Relaxed surfaces of PdPtP4 (P21/c)

Miller indices refer to the conventional cell with roughly a = 5.7 Å, b = 5.7 Å, c = 5.7 Å, beta = 90.1°. A slab's termination, or an adsorbate's site, needn't be the most stable one. Unless it was free, the lattice is the bulk crystal's, which may come from another functional.

A (100) slab (16 P, 4 Pd and 4 Pt atoms), relaxed in r2SCAN with the first 12 atoms held:
24
Lattice="5.7331 0 0 0 5.7322 0 0 0 24.1385" pbc="T T F"
P 2.227 3.496 10.014
P 5.093 5.102 10.014
Pt 2.859 0 10.64
Pt 5.725 2.866 10.64
P 0.624 0.63 11.265
P 3.491 2.236 11.265
P 0.615 3.495 12.874
P 3.481 5.103 12.874
Pd 5.723 0 13.506
Pd 2.856 2.866 13.506
P 2.231 0.629 14.139
P 5.098 2.237 14.139
P 0.869 3.543 7.219
P 3.735 5.055 7.219
Pd 2.996 2.892 7.9
Pd 0.129 5.706 7.9
P 2.391 0.61 8.344
P 5.257 2.256 8.344
P 2.339 3.493 15.832
P 5.205 5.105 15.832
Pt 2.957 0.039 16.234
Pt 0.091 2.827 16.234
P 0.831 0.682 16.93
P 3.698 2.185 16.93

A (001) slab (16 P, 4 Pd and 4 Pt atoms), relaxed in r2SCAN:
24
Lattice="5.7337 0 0 0 5.7322 0 0 0 24.145" pbc="T T F"
P 2.179 0.776 7.194
P 0.666 3.642 7.253
Pd 0.015 0.038 7.894
Pt 2.809 2.899 7.924
P 5.082 2.288 8.326
P 3.46 5.159 8.331
P 2.229 2.156 10.022
P 0.627 5.016 10.014
Pd 5.706 2.785 10.639
Pt 2.875 5.66 10.637
P 5.095 0.55 11.227
P 3.483 3.424 11.251
P 2.233 0.558 12.894
P 0.621 3.416 12.918
Pt 2.841 2.794 13.508
Pd 0.01 5.651 13.506
P 5.088 2.15 14.131
P 3.487 5.022 14.123
P 2.255 2.293 15.814
P 0.633 5.154 15.819
Pt 2.907 0.033 16.221
Pd 5.701 2.904 16.251
P 5.05 0.776 16.892
P 3.537 3.642 16.951

A (010) slab (16 P, 4 Pd and 4 Pt atoms), relaxed in r2SCAN:
24
Lattice="5.7337 0 0 0.0051 5.7331 0 0 0 24.1383" pbc="T T F"
P 2.096 3.541 7.224
P 4.955 5.053 7.211
Pd 5.699 2.89 7.885
Pt 2.833 5.683 7.927
P 0.577 0.61 8.313
P 3.438 2.231 8.337
P 0.725 3.502 10
P 3.581 5.105 10.026
Pd 0.078 0.027 10.633
Pt 2.949 2.858 10.636
P 2.316 0.642 11.247
P 5.186 2.255 11.227
P 2.319 3.508 12.892
P 5.188 5.121 12.912
Pd 0.08 2.894 13.506
Pt 2.952 5.725 13.502
P 0.722 0.635 14.139
P 3.578 2.238 14.112
P 0.58 3.476 15.825
P 3.441 5.098 15.801
Pt 2.83 2.817 16.212
Pd 5.697 0.023 16.254
P 2.093 0.675 16.914
P 4.952 2.187 16.927

A (10-1) slab (24 P, 6 Pd and 6 Pt atoms), relaxed in r2SCAN:
36
Lattice="5.7322 0 0 0 8.1046 0 0 0 26.1986" pbc="T T F"
P 0.581 7.017 7.149
P 5.042 2.749 7.872
P 0.692 1.007 8.126
Pt 2.891 1.958 8.218
Pd 2.763 6.294 8.152
P 5.105 6.19 8.813
P 2.217 4.079 8.986
Pd 0.018 4.03 9.938
P 3.546 0.857 10.073
Pt 0.014 0.004 10.171
P 2.241 7.249 10.153
P 3.487 4.073 10.823
P 0.636 2.063 11.194
Pd 2.869 2.061 12.055
P 0.637 5.166 12.059
Pt 2.884 6.062 12.087
P 5.114 6.933 12.127
P 5.108 2.05 12.969
P 2.242 8.082 13.229
P 2.248 3.199 14.071
Pt 0.018 4.071 14.112
P 3.503 4.966 14.14
Pd 0.003 8.071 14.143
P 3.502 8.069 15.004
P 0.621 6.06 15.375
Pt 2.88 2.024 16.027
P 5.107 2.884 16.045
P 0.68 1.17 16.126
Pd 2.884 6.103 16.26
P 5.083 6.054 17.213
P 2.239 3.942 17.386
Pt 0.025 0.069 17.98
Pd 5.629 3.838 18.046
P 3.558 1.02 18.072
P 2.176 7.383 18.326
P 3.448 3.115 19.049
